Relaxed crystal structures

CaMg2Ni9 (R-3m), relaxed in r2SCAN:
{"group": "R-3m", "cell": {"a": 4.82, "c": 23.339}, "sites": [["Ca", "3a", 0, 0, 0], ["Mg", "6c", 0, 0, 0.1434], ["Ni", "3b", 0, 0, 0.5], ["Ni", "6c", 0, 0, 0.3336], ["Ni", "18h", 0.1654, 0.8346, 0.2491]]}

YCoNi2 (R-3m), relaxed in r2SCAN:
{"group": "R-3m", "cell": {"a": 4.954, "c": 24.31}, "sites": [["Y", "3a", 0, 0, 0], ["Y", "6c", 0, 0, 0.1385], ["Co", "3b", 0, 0, 0.5], ["Co", "6c", 0, 0, 0.3308], ["Ni", "18h", 0.1682, 0.8318, 0.253]]}

CaCoNi2 (R-3m), relaxed in r2SCAN:
{"group": "R-3m", "cell": {"a": 5.081, "c": 23.511}, "sites": [["Ca", "3a", 0, 0, 0], ["Ca", "6c", 0, 0, 0.1403], ["Co", "3b", 0, 0, 0.5], ["Co", "6c", 0, 0, 0.3307], ["Ni", "18h", 0.1703, 0.8297, 0.2531]]}

Y3Co2Ni7 (R-3m), relaxed in r2SCAN:
{"group": "R-3m", "cell": {"a": 4.946, "c": 24.237}, "sites": [["Y", "3a", 0, 0, 0], ["Y", "6c", 0, 0, 0.1386], ["Ni", "3b", 0, 0, 0.5], ["Co", "6c", 0, 0, 0.331], ["Ni", "18h", 0.1674, 0.8326, 0.2523]]}

Y3FeNi8 (R-3m), relaxed in r2SCAN:
{"group": "R-3m", "cell": {"a": 5.007, "c": 23.821}, "sites": [["Y", "3a", 0, 0, 0], ["Y", "6c", 0, 0, 0.1382], ["Fe", "3b", 0, 0, 0.5], ["Ni", "6c", 0, 0, 0.3338], ["Ni", "18h", 0.1649, 0.8351, 0.2504]]}

Y3CoNi8 (R-3m), relaxed in r2SCAN:
{"group": "R-3m", "cell": {"a": 4.919, "c": 24.32}, "sites": [["Y", "3a", 0, 0, 0], ["Y", "6c", 0, 0, 0.1388], ["Co", "3b", 0, 0, 0.5], ["Ni", "6c", 0, 0, 0.333], ["Ni", "18h", 0.1669, 0.8331, 0.2521]]}

Y3MnNi8 (R-3m), relaxed in r2SCAN:
{"group": "R-3m", "cell": {"a": 5.012, "c": 24.075}, "sites": [["Y", "3a", 0, 0, 0], ["Y", "6c", 0, 0, 0.1372], ["Mn", "3b", 0, 0, 0.5], ["Ni", "6c", 0, 0, 0.3335], ["Ni", "18h", 0.1653, 0.8347, 0.2516]]}
